Relaxed structures from a DFT study of these cases:
- H2 adsorbed on a full inhibitor layer of 1,2,4-triazole (bound by triazole + NH2* → C2H2N3* + NH3; 3.4 per nm²) on amorphous Si3N4 with 4.3 NH2 and 4.3 NH per nm²
- the reaction C2H2N3* + H2 → triazole + H* at a full inhibitor layer of 1,2,4-triazole (bound by triazole + NH2* → C2H2N3* + NH3; 3.4 per nm²) on amorphous Si3N4 with 4.3 NH2 and 4.3 NH per nm²

They can include metastable forms and reference structures, such as a clean host or a free molecule. Learned potentials proposed many of the starting structures, and made any amorphous part.

A slab (C8H28N54Si31), relaxed in r2SCAN+rVV10 with the first 39 atoms held:
121
Lattice="10.7284 0 0 0.5929 10.8538 0 0 0 27.5" pbc="T T F"
H 2.188 4.547 6
H 5.754 2.33 6.18
H 10.494 4.261 6.169
H 3.997 7.335 6.398
H 6.981 8.052 6.417
H 3.483 2.948 6.589
H 6.258 10.457 6.727
H 5.228 4.859 6.786
Si 1.007 4.577 6.898
H 1.956 8.568 7.009
H 10.335 1.802 7.178
N 3.734 6.919 7.282
Si 5.192 1.868 7.478
N 3.711 2.662 7.536
N 8.811 6.255 7.483
H 2.967 10.382 7.474
N 5.474 0.144 7.553
H 8.732 0.884 7.605
H 11.187 8.916 7.608
N 0.959 6.191 7.706
Si 7.428 7.49 7.714
N 8.138 0.096 7.828
Si 4.791 5.75 7.882
Si 2.231 7.385 7.867
N 10.335 8.554 8.019
N 1.193 3.546 8.275
Si 10.277 6.88 8.401
N 3.258 10.443 8.433
Si 10.619 2.415 8.501
N 6.178 6.616 8.522
Si 6.697 0.455 8.707
N 6.376 2.136 8.839
Si 2.889 3.427 8.774
Si 9.291 9.658 8.783
Si 8.696 4.95 8.914
N 7.897 8.588 8.904
N 9.094 3.269 8.985
N 3.942 4.813 9.137
N 2.371 7.853 9.543
Si 2.262 0.798 9.612
N 0.544 1.152 9.572
Si 3.479 9.261 9.632
Si 7.488 3.029 9.847
N 9.801 5.959 9.787
N 7.274 4.74 9.893
N 3.082 2.265 9.993
N 4.978 8.638 10.018
Si 6.635 8.922 10.033
Si 6.426 6.201 10.218
N 7.107 10.532 10.336
N 9.651 10.548 10.304
Si 3.944 5.085 10.828
N 3.418 10.562 10.798
Si 10.526 0.28 10.909
Si 1.967 7.074 11.107
N 7.04 7.596 11.085
N 5.014 6.291 11.246
N 2.319 5.344 11.29
N 7.744 2.45 11.481
Si 10.026 5.761 11.454
Si 8.437 10.342 11.493
Si 3.662 2.457 11.611
N 4.66 3.794 11.638
Si 4.698 7.947 11.63
N 0.969 9.693 11.611
N 11.109 7.061 11.742
N 10.516 4.127 11.844
N 3.034 8 12.144
N 4.74 1.256 12.177
Si 4.366 10.704 12.243
N 10.469 1.37 12.294
Si 9.403 2.79 12.339
Si 1.44 4.246 12.327
N 8.978 8.867 12.322
Si 10.651 8.579 12.43
Si 6.439 1.692 12.513
N 8.692 6.022 12.495
Si 7.958 7.527 12.493
N 2.216 2.712 12.56
H 4.934 4.056 12.597
N 5.271 9.283 12.596
N 7.378 0.34 12.906
Si 2.137 9.37 12.856
Si 1.286 1.4 13.205
H 8.619 5.346 13.254
N 2.943 10.843 13.299
H 5.559 9.205 13.566
H 7.765 10.541 13.662
N 8.96 3.342 13.881
N 1.477 5.056 13.927
N 0.861 8.811 13.874
N 6.184 2.469 14.118
H 3.505 5.703 14.116
N 7.155 7.623 14.078
N 5.485 3.622 14.336
H 9.691 3.851 14.384
H 6.461 5.624 14.386
H 8.38 2.815 14.512
C 2.523 5.63 14.559
H 0.962 8.157 14.639
N 0.394 5.135 14.756
C 6.542 6.634 14.766
N 7.089 8.768 14.839
N 0.837 1.753 14.864
H 9.748 0.684 15.205
C 6.319 1.848 15.319
H 6.832 0.906 15.44
C 10.556 1.264 15.626
C 5.263 3.618 15.643
N 1.73 2.393 15.689
N 2.182 6.085 15.749
C 0.87 5.749 15.824
N 6.078 7.061 15.923
C 6.437 8.368 15.919
H 4.74 4.426 16.134
N 5.765 2.544 16.29
H 10.977 5.96 16.681
H 6.218 9.046 16.73
N 10.722 1.574 16.891
C 1.169 2.263 16.874
H 1.622 2.681 17.759

A slab (C8H30N54Si31), relaxed in r2SCAN+rVV10 with the first 39 atoms held:
123
Lattice="10.7284 0 0 0.5929 10.8538 0 0 0 27.5" pbc="T T F"
H 2.188 4.547 6
H 5.754 2.33 6.18
H 10.494 4.261 6.169
H 3.997 7.335 6.398
H 6.981 8.052 6.417
H 3.483 2.948 6.589
H 6.258 10.457 6.727
H 5.228 4.859 6.786
Si 1.007 4.577 6.898
H 1.956 8.568 7.009
H 10.335 1.802 7.178
N 3.734 6.919 7.282
Si 5.192 1.868 7.478
N 3.711 2.662 7.536
N 8.811 6.255 7.483
H 2.967 10.382 7.474
N 5.474 0.144 7.553
H 8.732 0.884 7.605
H 11.187 8.916 7.608
N 0.959 6.191 7.706
Si 7.428 7.49 7.714
N 8.138 0.096 7.828
Si 4.791 5.75 7.882
Si 2.231 7.385 7.867
N 10.335 8.554 8.019
N 1.193 3.546 8.275
Si 10.277 6.88 8.401
N 3.258 10.443 8.433
Si 10.619 2.415 8.501
N 6.178 6.616 8.522
Si 6.697 0.455 8.707
N 6.376 2.136 8.839
Si 2.889 3.427 8.774
Si 9.291 9.658 8.783
Si 8.696 4.95 8.914
N 7.897 8.588 8.904
N 9.094 3.269 8.985
N 3.942 4.813 9.137
N 2.371 7.853 9.543
Si 2.262 0.798 9.612
N 0.545 1.152 9.573
Si 3.479 9.261 9.632
Si 7.488 3.029 9.847
N 9.801 5.959 9.787
N 7.274 4.74 9.893
N 3.083 2.265 9.993
N 4.978 8.639 10.021
Si 6.636 8.922 10.033
Si 6.425 6.201 10.218
N 7.107 10.532 10.336
N 9.651 10.548 10.303
Si 3.944 5.085 10.828
N 3.419 10.562 10.797
Si 10.527 0.28 10.909
Si 1.966 7.075 11.107
N 7.039 7.595 11.085
N 5.013 6.291 11.246
N 2.319 5.344 11.289
N 7.744 2.45 11.481
Si 10.025 5.762 11.454
Si 8.437 10.342 11.493
Si 3.663 2.457 11.611
N 4.659 3.794 11.638
Si 4.697 7.947 11.631
N 0.971 9.693 11.613
N 11.109 7.061 11.743
N 10.515 4.127 11.844
N 3.033 7.999 12.146
N 4.74 1.255 12.177
Si 4.367 10.703 12.242
N 10.469 1.37 12.294
Si 9.403 2.79 12.338
Si 1.439 4.245 12.324
N 8.977 8.866 12.318
Si 10.65 8.58 12.429
Si 6.439 1.691 12.513
N 8.693 6.022 12.495
Si 7.956 7.527 12.493
N 2.215 2.711 12.558
H 4.934 4.058 12.598
N 5.271 9.282 12.601
N 7.379 0.34 12.906
Si 2.137 9.368 12.861
Si 1.286 1.4 13.203
H 8.615 5.343 13.251
N 2.943 10.845 13.297
H 5.525 9.192 13.58
H 7.766 10.54 13.662
N 8.96 3.344 13.881
N 1.482 5.051 13.926
N 0.856 8.811 13.875
N 6.185 2.469 14.118
H 3.511 5.693 14.103
N 7.164 7.627 14.083
N 5.489 3.623 14.339
H 9.694 3.849 14.384
H 6.491 5.626 14.421
H 8.383 2.815 14.513
C 2.533 5.616 14.555
H 0.956 8.162 14.643
N 0.406 5.122 14.766
C 6.586 6.636 14.798
N 7.13 8.772 14.846
N 0.842 1.751 14.864
H 9.749 0.691 15.212
C 6.321 1.847 15.318
H 6.833 0.904 15.435
H 3.493 9.198 15.531
C 10.563 1.263 15.63
C 5.271 3.618 15.646
N 1.745 2.379 15.687
H 3.459 8.471 15.7
C 0.892 5.724 15.836
N 2.203 6.058 15.754
N 6.173 7.062 15.974
C 6.529 8.37 15.954
H 4.75 4.426 16.14
N 5.771 2.543 16.291
H 11.007 5.927 16.701
H 6.343 9.048 16.773
N 10.74 1.565 16.896
C 1.192 2.245 16.875
H 1.654 2.654 17.761

A slab (C8H30N54Si31), relaxed in r2SCAN+rVV10 with the first 39 atoms held:
123
Lattice="10.7284 0 0 0.5929 10.8538 0 0 0 27.5" pbc="T T F"
H 2.188 4.547 6
H 5.754 2.33 6.18
H 10.494 4.261 6.169
H 3.997 7.335 6.398
H 6.981 8.052 6.417
H 3.483 2.948 6.589
H 6.258 10.457 6.727
H 5.228 4.859 6.786
Si 1.007 4.577 6.898
H 1.956 8.568 7.009
H 10.335 1.802 7.178
N 3.734 6.919 7.282
Si 5.192 1.868 7.478
N 3.711 2.662 7.536
N 8.811 6.255 7.483
H 2.967 10.382 7.474
N 5.474 0.144 7.553
H 8.732 0.884 7.605
H 11.187 8.916 7.608
N 0.959 6.191 7.706
Si 7.428 7.49 7.714
N 8.138 0.096 7.828
Si 4.791 5.75 7.882
Si 2.231 7.385 7.867
N 10.335 8.554 8.019
N 1.193 3.546 8.275
Si 10.277 6.88 8.401
N 3.258 10.443 8.433
Si 10.619 2.415 8.501
N 6.178 6.616 8.522
Si 6.697 0.455 8.707
N 6.376 2.136 8.839
Si 2.889 3.427 8.774
Si 9.291 9.658 8.783
Si 8.696 4.95 8.914
N 7.897 8.588 8.904
N 9.094 3.269 8.985
N 3.942 4.813 9.137
N 2.371 7.853 9.543
Si 2.262 0.798 9.611
N 0.544 1.151 9.571
Si 3.479 9.261 9.632
Si 7.487 3.029 9.847
N 9.801 5.959 9.787
N 7.274 4.74 9.893
N 3.082 2.265 9.993
N 4.978 8.639 10.018
Si 6.636 8.923 10.033
Si 6.426 6.201 10.218
N 7.107 10.532 10.336
N 9.651 10.547 10.304
Si 3.944 5.086 10.828
N 3.418 10.563 10.798
Si 10.527 0.279 10.908
Si 1.966 7.075 11.108
N 7.04 7.596 11.085
N 5.014 6.292 11.245
N 2.32 5.345 11.291
N 7.744 2.448 11.479
Si 10.025 5.761 11.454
Si 8.437 10.342 11.494
Si 3.662 2.458 11.612
N 4.659 3.794 11.637
Si 4.698 7.948 11.63
N 0.97 9.692 11.611
N 11.109 7.061 11.742
N 10.517 4.126 11.841
N 3.034 8 12.144
N 4.739 1.257 12.179
Si 4.366 10.705 12.243
N 10.47 1.369 12.292
Si 9.404 2.789 12.334
Si 1.439 4.246 12.328
N 8.978 8.867 12.323
Si 10.652 8.579 12.431
Si 6.439 1.692 12.514
N 8.694 6.022 12.497
Si 7.958 7.528 12.493
N 2.216 2.712 12.561
H 4.931 4.055 12.598
N 5.271 9.284 12.596
N 7.379 0.34 12.907
Si 2.137 9.37 12.857
Si 1.286 1.4 13.205
H 8.611 5.341 13.25
N 2.943 10.843 13.3
H 5.548 9.205 13.568
H 7.768 10.542 13.664
N 8.961 3.345 13.873
N 1.475 5.056 13.927
N 0.861 8.811 13.875
N 6.186 2.471 14.118
H 3.498 5.721 14.108
N 7.146 7.628 14.072
N 5.476 3.617 14.335
H 6.373 5.652 14.342
H 9.695 3.85 14.377
H 8.371 2.834 14.507
C 2.519 5.638 14.556
H 0.961 8.16 14.642
C 6.474 6.657 14.731
N 0.394 5.127 14.762
N 7.098 8.769 14.84
N 0.832 1.753 14.862
H 9.733 0.697 15.194
C 6.332 1.857 15.322
H 6.856 0.921 15.446
C 10.543 1.271 15.62
C 5.258 3.617 15.642
N 1.724 2.387 15.693
N 2.179 6.09 15.748
C 0.871 5.745 15.828
N 5.99 7.092 15.876
C 6.398 8.384 15.896
H 4.728 4.421 16.131
N 5.773 2.551 16.292
H 8.599 4.789 16.366
H 10.98 5.951 16.688
H 6.181 9.063 16.708
N 10.703 1.581 16.885
C 1.155 2.262 16.874
H 8.106 4.526 16.857
H 1.606 2.678 17.762

A slab (C8H28N54Si31), relaxed in r2SCAN+rVV10 with the first 39 atoms held:
121
Lattice="10.7284 0 0 0.5929 10.8538 0 0 0 27.5" pbc="T T F"
H 2.188 4.547 6
H 5.754 2.33 6.18
H 10.494 4.261 6.169
H 3.997 7.335 6.398
H 6.981 8.052 6.417
H 3.483 2.948 6.589
H 6.258 10.457 6.727
H 5.228 4.859 6.786
Si 1.007 4.577 6.898
H 1.956 8.568 7.009
H 10.335 1.802 7.178
N 3.734 6.919 7.282
Si 5.192 1.868 7.478
N 3.711 2.662 7.536
N 8.811 6.255 7.483
H 2.967 10.382 7.474
N 5.474 0.144 7.553
H 8.732 0.884 7.605
H 11.187 8.916 7.608
N 0.959 6.191 7.706
Si 7.428 7.49 7.714
N 8.138 0.096 7.828
Si 4.791 5.75 7.882
Si 2.231 7.385 7.867
N 10.335 8.554 8.019
N 1.193 3.546 8.275
Si 10.277 6.88 8.401
N 3.258 10.443 8.433
Si 10.619 2.415 8.501
N 6.178 6.616 8.522
Si 6.697 0.455 8.707
N 6.376 2.136 8.839
Si 2.889 3.427 8.774
Si 9.291 9.658 8.783
Si 8.696 4.95 8.914
N 7.897 8.588 8.904
N 9.094 3.269 8.985
N 3.942 4.813 9.137
N 2.371 7.853 9.543
Si 2.262 0.798 9.612
N 0.544 1.152 9.572
Si 3.479 9.261 9.632
Si 7.488 3.029 9.847
N 9.801 5.959 9.787
N 7.274 4.74 9.893
N 3.082 2.266 9.994
N 4.978 8.638 10.017
Si 6.635 8.923 10.032
Si 6.426 6.201 10.218
N 7.107 10.532 10.336
N 9.651 10.547 10.304
Si 3.944 5.085 10.828
N 3.418 10.562 10.798
Si 10.526 0.28 10.908
Si 1.967 7.075 11.108
N 7.039 7.596 11.085
N 5.014 6.291 11.246
N 2.32 5.345 11.29
N 7.744 2.449 11.48
Si 10.026 5.761 11.453
Si 8.437 10.342 11.493
Si 3.661 2.458 11.612
N 4.659 3.794 11.638
Si 4.699 7.948 11.63
N 0.969 9.693 11.611
N 11.109 7.061 11.742
N 10.517 4.127 11.842
N 3.035 8.001 12.144
N 4.739 1.257 12.178
Si 4.366 10.704 12.243
N 10.469 1.37 12.293
Si 9.404 2.791 12.338
Si 1.439 4.246 12.328
N 8.978 8.866 12.322
Si 10.651 8.58 12.43
Si 6.438 1.692 12.514
N 8.692 6.021 12.493
Si 7.958 7.527 12.492
N 2.215 2.712 12.562
H 4.929 4.055 12.599
N 5.271 9.284 12.595
N 7.378 0.34 12.906
Si 2.137 9.37 12.857
Si 1.286 1.4 13.206
H 8.617 5.345 13.252
N 2.943 10.843 13.3
H 5.57 9.21 13.562
H 7.766 10.542 13.663
N 8.961 3.347 13.879
N 1.474 5.057 13.927
N 0.861 8.811 13.875
N 6.186 2.468 14.119
H 3.502 5.701 14.127
N 7.15 7.621 14.074
N 5.472 3.611 14.34
H 9.694 3.859 14.377
H 6.432 5.628 14.363
H 8.388 2.819 14.515
C 2.517 5.629 14.565
H 0.961 8.158 14.641
C 6.519 6.635 14.749
N 0.387 5.137 14.751
N 7.086 8.763 14.839
N 0.828 1.749 14.862
H 9.733 0.682 15.182
C 6.353 1.86 15.323
H 6.885 0.928 15.442
C 10.534 1.266 15.612
N 1.706 2.396 15.697
C 5.273 3.614 15.65
C 0.859 5.751 15.821
N 2.171 6.085 15.754
N 6.045 7.061 15.903
C 6.418 8.364 15.91
H 4.745 4.417 16.144
N 5.804 2.554 16.297
H 10.961 5.962 16.675
H 6.196 9.041 16.722
N 10.679 1.587 16.877
C 1.127 2.276 16.873
H 1.565 2.702 17.763

A slab (C6H27N51Si31), relaxed in r2SCAN+rVV10 with the first 39 atoms held:
115
Lattice="10.7284 0 0 0.5929 10.8538 0 0 0 27.5" pbc="T T F"
H 2.188 4.547 6
H 5.754 2.33 6.18
H 10.494 4.261 6.169
H 3.997 7.335 6.398
H 6.981 8.052 6.417
H 3.483 2.948 6.589
H 6.258 10.457 6.727
H 5.228 4.859 6.786
Si 1.007 4.577 6.898
H 1.956 8.568 7.009
H 10.335 1.802 7.178
N 3.734 6.919 7.282
Si 5.192 1.868 7.478
N 3.711 2.662 7.536
N 8.811 6.255 7.483
H 2.967 10.382 7.474
N 5.474 0.144 7.553
H 8.732 0.884 7.605
H 11.187 8.916 7.608
N 0.959 6.191 7.706
Si 7.428 7.49 7.714
N 8.138 0.096 7.828
Si 4.791 5.75 7.882
Si 2.231 7.385 7.867
N 10.335 8.554 8.019
N 1.193 3.546 8.275
Si 10.277 6.88 8.401
N 3.258 10.443 8.433
Si 10.619 2.415 8.501
N 6.178 6.616 8.522
Si 6.697 0.455 8.707
N 6.376 2.136 8.839
Si 2.889 3.427 8.774
Si 9.291 9.658 8.783
Si 8.696 4.95 8.914
N 7.897 8.588 8.904
N 9.094 3.269 8.985
N 3.942 4.813 9.137
N 2.371 7.853 9.543
Si 2.259 0.798 9.614
N 0.539 1.146 9.571
Si 3.476 9.262 9.635
Si 7.492 3.031 9.838
N 9.798 5.96 9.79
N 7.273 4.739 9.89
N 3.08 2.265 9.997
N 4.977 8.652 10.033
Si 6.64 8.916 10.033
Si 6.427 6.201 10.216
N 7.101 10.53 10.345
N 9.642 10.534 10.314
Si 3.938 5.083 10.823
N 3.414 10.563 10.803
Si 10.521 0.271 10.908
Si 1.959 7.073 11.107
N 7.041 7.59 11.071
N 5.009 6.288 11.237
N 2.313 5.342 11.284
N 7.755 2.453 11.465
Si 10.008 5.77 11.467
Si 8.426 10.333 11.51
Si 3.66 2.456 11.618
N 4.657 3.789 11.626
Si 4.7 7.94 11.628
N 0.955 9.684 11.618
N 11.101 7.064 11.742
N 10.509 4.129 11.84
N 3.032 7.996 12.146
N 4.738 1.252 12.193
N 10.474 1.362 12.289
Si 9.414 2.786 12.337
Si 1.432 4.243 12.319
Si 4.367 10.694 12.25
Si 10.625 8.573 12.439
N 8.945 8.865 12.364
Si 6.437 1.733 12.489
H 5.035 4.103 12.536
N 8.702 6.044 12.532
Si 7.881 7.518 12.541
N 2.211 2.707 12.562
N 5.277 9.263 12.638
N 7.378 0.383 12.911
Si 2.124 9.359 12.856
Si 1.286 1.391 13.203
H 8.515 5.32 13.223
N 2.943 10.828 13.305
H 5.342 9.096 13.637
H 7.79 10.617 13.689
H 7.042 7.58 13.762
N 9.006 3.312 13.893
N 1.497 5.049 13.919
N 0.85 8.802 13.879
N 6.22 2.66 14.017
N 5.89 3.981 14.111
H 3.543 5.637 14.053
H 9.718 3.877 14.364
C 2.571 5.598 14.523
H 8.492 2.755 14.554
H 0.953 8.137 14.634
N 0.437 5.155 14.774
N 0.842 1.729 14.867
H 9.78 0.619 15.208
C 6.296 2.171 15.279
C 5.796 4.187 15.414
H 6.545 1.145 15.501
C 10.576 1.215 15.63
N 1.724 2.384 15.692
N 2.272 6.066 15.719
H 5.53 5.151 15.821
C 0.954 5.762 15.826
N 6.046 3.101 16.178
H 0.359 5.992 16.697
N 10.739 1.522 16.897
C 1.171 2.237 16.878
H 1.618 2.662 17.764
